Relaxed structures: Fm-3m ThP(100) on P6/mmm YCu5(0001)

6 cells of ThP(100) on 5 of YCu5(0001), with [01-1] along [1-100]; the film is strained by +4.5% and +0.5% in the plane and −0.5% along its normal. The learned potential PET-MAD placed the film on the substrate, for up to three pairs of terminations. DFT then relaxed up to 6 Å on each side of the interface, with the rest of the substrate held and the rest of the film rigid, and the same atoms of each slab alone.

The interface (75 Cu, 24 P, 24 Th and 15 Y atoms), relaxed in r2SCAN+rVV10:
138
Lattice="0 8.6514 0 -12.4872 -4.3257 0 0 0 34.56" pbc="T T F"
Cu -9.992 -2.882 6.794
Cu -7.492 -1.44 6.793
Cu -7.495 1.443 6.794
Cu -2.5 1.444 6.794
Cu -9.989 2.886 6.793
Cu -4.995 2.886 6.793
Cu 0 2.886 6.793
Cu -4.997 5.769 6.794
Cu -0.002 5.769 6.794
Cu -2.497 7.211 6.793
Y -9.993 0.001 7.022
Y -4.998 0.001 7.022
Y -0.003 0.001 7.022
Y -7.495 4.327 7.022
Y -2.501 4.327 7.022
Cu -11.237 -2.161 8.81
Cu -8.741 -2.162 8.809
Cu -6.242 -2.161 8.81
Cu -7.493 0 8.808
Cu -2.498 0 8.808
Cu -11.239 2.164 8.809
Cu -8.74 2.164 8.81
Cu -6.244 2.164 8.809
Cu -3.745 2.164 8.81
Cu -1.249 2.163 8.809
Cu -9.99 4.326 8.808
Cu -4.995 4.326 8.808
Cu 0 4.326 8.808
Cu -3.746 6.489 8.809
Cu -1.247 6.49 8.81
Cu -9.989 -2.883 10.809
Cu -7.492 -1.441 10.81
Cu -7.491 1.443 10.809
Cu -2.496 1.443 10.809
Cu -9.99 2.884 10.81
Cu -4.995 2.884 10.81
Cu 0 2.884 10.81
Cu -4.994 5.768 10.809
Cu 0.001 5.768 10.809
Cu -2.498 7.21 10.81
Y -9.99 0.001 10.859
Y -4.995 0.001 10.859
Y 0 0.001 10.859
Y -7.493 4.327 10.859
Y -2.498 4.327 10.859
Cu -11.233 -2.154 12.787
Cu -8.738 -2.155 12.811
Cu -6.244 -2.158 12.804
Cu -2.499 0.008 12.823
Cu -11.235 2.169 12.788
Cu -8.738 2.165 12.81
Cu -6.243 2.168 12.808
Cu -3.748 2.172 12.81
Cu -1.253 2.168 12.79
Cu -9.989 4.333 12.823
Cu -3.751 6.493 12.81
Cu -1.255 6.491 12.786
Cu -7.483 0.008 12.865
Cu -5.005 4.331 12.866
Cu -0.001 4.332 12.854
Cu -10.02 -2.827 14.802
Cu -12.484 -1.566 14.784
Cu -7.466 -1.532 14.825
Y -9.967 0.017 14.841
Cu -2.476 1.5 14.805
Cu -7.47 1.565 14.83
Cu -5.017 2.789 14.83
Cu -10.015 2.857 14.801
Y -2.521 4.345 14.841
Cu -5.024 5.888 14.826
Cu -0.003 5.921 14.783
Cu -2.471 7.184 14.799
Y -4.952 0.015 14.935
Y -0.002 0.016 14.909
Y -7.538 4.343 14.933
Cu -0.001 4.343 16.46
Cu -7.396 0.017 16.593
Cu -5.093 4.34 16.591
Cu -2.414 0.018 16.735
Cu -10.077 4.343 16.733
Cu -11.256 -2.124 16.904
Cu -8.803 -2.115 16.861
Cu -11.26 2.159 16.898
Cu -8.8 2.166 16.867
Cu -3.682 2.211 16.874
Cu -1.229 2.205 16.9
Cu -3.694 6.491 16.862
Cu -1.235 6.488 16.9
Cu -6.248 -2.15 16.989
Cu -6.244 2.177 16.991
P -10.353 -2.119 19.04
Th -0.007 0.044 19.001
P -10.347 2.217 19.03
P -2.157 2.207 19.03
P -2.152 6.544 19.031
Th -8.316 0.043 19.144
Th -4.287 0.048 19.062
Th -8.218 4.379 19.064
Th -4.189 4.378 19.145
Th -0.008 4.375 19.129
P -6.251 -2.114 19.239
P -6.255 2.212 19.241
P -4.163 0.057 21.944
P -0.009 0.056 21.907
P -8.341 4.384 21.945
Th -10.426 -2.127 21.97
Th -6.251 -2.105 22.031
P -8.35 0.057 21.984
Th -10.423 2.237 21.97
Th -6.253 2.22 22.033
Th -2.081 2.199 21.969
P -4.154 4.382 21.984
P -0.009 4.383 21.968
Th -2.08 6.564 21.968
P -10.415 -2.106 24.877
P -6.252 -2.106 24.877
Th -8.333 0.058 24.87
Th -4.17 0.058 24.87
Th -0.008 0.058 24.87
P -10.415 2.219 24.877
P -6.252 2.219 24.877
P -2.09 2.219 24.877
Th -8.333 4.384 24.87
Th -4.17 4.384 24.87
Th -0.008 4.384 24.87
P -2.09 6.545 24.877
Th -10.409 -2.109 27.622
Th -6.247 -2.109 27.622
Th -10.409 2.216 27.622
Th -6.247 2.216 27.622
Th -2.085 2.217 27.622
Th -2.085 6.542 27.622
P -8.324 0.052 27.839
P -4.162 0.052 27.839
P 0.001 0.052 27.839
P -8.324 4.378 27.839
P -4.162 4.378 27.839
P 0.001 4.378 27.839

The strained slab of Fm-3m ThP(100) alone (24 P and 24 Th atoms), relaxed in r2SCAN+rVV10:
48
Lattice="0 8.6514 0 -12.4872 -4.3257 0 0 0 22.4" pbc="T T F"
P -10.412 -2.066 6.782
P -6.25 -2.066 6.782
P -10.412 2.259 6.782
P -6.25 2.259 6.782
P -2.087 2.259 6.782
P -2.087 6.585 6.782
Th -8.332 0.097 6.989
Th -4.169 0.097 6.989
Th -0.007 0.097 6.989
Th -8.331 4.423 6.989
Th -4.169 4.423 6.989
Th -0.007 4.423 6.989
Th -10.416 -2.065 9.768
Th -6.254 -2.065 9.768
P -8.335 0.098 9.755
P -4.173 0.098 9.755
P -0.01 0.098 9.755
Th -10.416 2.261 9.768
Th -6.254 2.261 9.768
Th -2.091 2.261 9.768
P -8.335 4.424 9.755
P -4.173 4.424 9.755
P -0.01 4.424 9.755
Th -2.091 6.586 9.768
Th -8.337 0.099 12.645
Th -4.175 0.099 12.645
Th -0.012 0.099 12.645
Th -8.337 4.425 12.645
Th -4.175 4.425 12.645
Th -0.012 4.425 12.645
P -10.418 -2.065 12.652
P -6.256 -2.065 12.652
P -10.418 2.26 12.652
P -6.256 2.26 12.652
P -2.094 2.26 12.652
P -2.094 6.586 12.652
Th -10.413 -2.068 15.397
Th -6.251 -2.068 15.397
Th -10.413 2.257 15.397
Th -6.251 2.258 15.397
Th -2.089 2.257 15.397
Th -2.089 6.583 15.397
P -8.328 0.093 15.614
P -4.166 0.093 15.614
P -0.003 0.093 15.614
P -8.328 4.419 15.614
P -4.166 4.419 15.614
P -0.003 4.419 15.614

The interface (75 Cu, 24 P, 24 Th and 15 Y atoms), relaxed in r2SCAN+rVV10:
138
Lattice="0 8.6514 0 -12.4872 -4.3257 0 0 0 34.56" pbc="T T F"
Cu -11.244 -2.165 6.694
Cu -8.743 -2.163 6.696
Cu -6.249 -2.165 6.694
Cu -7.497 0.002 6.695
Cu -2.502 0.002 6.695
Cu -11.241 2.163 6.696
Cu -8.746 2.161 6.694
Cu -6.246 2.163 6.696
Cu -3.752 2.161 6.694
Cu -1.251 2.163 6.696
Cu -9.994 4.327 6.695
Cu -4.999 4.327 6.695
Cu -0.004 4.328 6.695
Cu -3.749 6.488 6.696
Cu -1.254 6.487 6.694
Cu -9.991 -2.882 8.64
Cu -7.491 -1.441 8.639
Y -9.991 0 8.567
Y -4.996 0 8.567
Y -0.001 0 8.567
Cu -7.494 1.444 8.64
Cu -2.499 1.444 8.64
Cu -9.989 2.885 8.639
Cu -4.994 2.885 8.639
Cu 0.001 2.885 8.639
Y -7.493 4.326 8.567
Y -2.498 4.326 8.567
Cu -4.997 5.77 8.64
Cu -0.002 5.77 8.64
Cu -2.496 7.211 8.639
Cu -11.239 -2.163 10.625
Cu -8.742 -2.164 10.623
Cu -6.245 -2.163 10.625
Cu -7.495 0 10.623
Cu -2.501 0 10.623
Cu -11.239 2.162 10.623
Cu -8.742 2.163 10.625
Cu -6.244 2.162 10.623
Cu -3.747 2.163 10.625
Cu -1.249 2.162 10.623
Cu -9.993 4.326 10.623
Cu -4.998 4.326 10.623
Cu -0.003 4.326 10.623
Cu -3.747 6.487 10.623
Cu -1.25 6.489 10.625
Cu -7.481 -1.474 12.62
Y -9.963 0.003 12.587
Y -5.002 0.001 12.564
Y -0.036 -0.001 12.591
Cu -7.488 1.474 12.62
Cu -2.523 1.471 12.62
Cu -4.988 2.915 12.617
Y -7.527 4.325 12.553
Y -2.461 4.329 12.564
Cu -4.999 5.739 12.616
Cu -2.515 7.184 12.62
Cu -10.05 -2.891 12.654
Cu -12.428 -1.441 12.654
Cu -12.435 1.443 12.652
Cu -10.043 2.891 12.652
Cu -7.502 0.002 14.535
Cu -2.498 0.003 14.545
Cu -8.765 -2.182 14.603
Cu -8.763 2.187 14.605
Cu -6.22 2.186 14.602
Cu -3.778 2.187 14.614
Cu -1.24 2.179 14.594
Cu -4.996 4.328 14.647
Cu -6.221 6.468 14.605
Cu -3.779 6.471 14.61
Cu -1.241 6.474 14.598
Cu -12.481 0.002 14.652
Cu -10.007 4.327 14.668
Cu -11.238 -2.167 14.756
Cu -11.238 2.17 14.756
Y -7.457 4.329 16.357
Y -2.531 4.327 16.379
Cu -7.471 -1.425 16.516
Y -9.932 0.002 16.463
Y -5.007 0.003 16.474
Y -0.073 0.003 16.464
Cu -7.471 1.43 16.518
Cu -2.531 1.433 16.533
Cu -2.532 7.224 16.532
Cu -0.096 2.908 16.735
Cu -0.101 5.744 16.738
Cu -9.896 -2.907 16.785
Cu -9.89 2.913 16.784
Cu -5.004 2.857 16.79
Cu -5.007 5.801 16.789
P -5.08 4.332 18.779
P -9.225 4.332 18.929
P -0.966 4.333 19.021
Th -7.201 -2.081 19.212
Th -7.205 2.096 19.215
Th -2.95 2.099 19.23
Th -2.946 6.563 19.232
Th -11.332 -2.14 19.307
P -9.326 0.005 19.271
P -5.071 0.007 19.288
P -0.816 0.007 19.263
Th -11.332 2.153 19.311
Th -5.085 4.334 22.044
P -11.324 -2.157 22.125
P -7.159 -2.169 22.077
Th -9.238 0.013 22.13
Th -5.083 0.007 22.133
Th -0.924 0.004 22.127
P -11.324 2.174 22.129
P -7.156 2.185 22.079
P -3.007 2.185 22.086
Th -9.241 4.331 22.054
Th -0.922 4.337 22.067
P -3.01 6.483 22.089
Th -11.326 -2.155 24.986
Th -7.163 -2.155 24.986
P -9.245 0.006 24.993
P -5.083 0.006 24.993
P -0.92 0.006 24.993
Th -11.326 2.171 24.986
Th -7.163 2.171 24.986
Th -3.001 2.171 24.986
P -9.245 4.332 24.993
P -5.083 4.332 24.993
P -0.92 4.332 24.993
Th -3.001 6.497 24.986
Th -9.24 0.003 27.738
Th -5.077 0.003 27.738
Th -0.915 0.004 27.738
Th -9.24 4.329 27.738
Th -5.077 4.329 27.738
Th -0.915 4.329 27.738
P -11.317 -2.161 27.954
P -7.155 -2.161 27.954
P -11.317 2.165 27.954
P -7.155 2.165 27.954
P -2.992 2.165 27.954
P -2.992 6.491 27.954
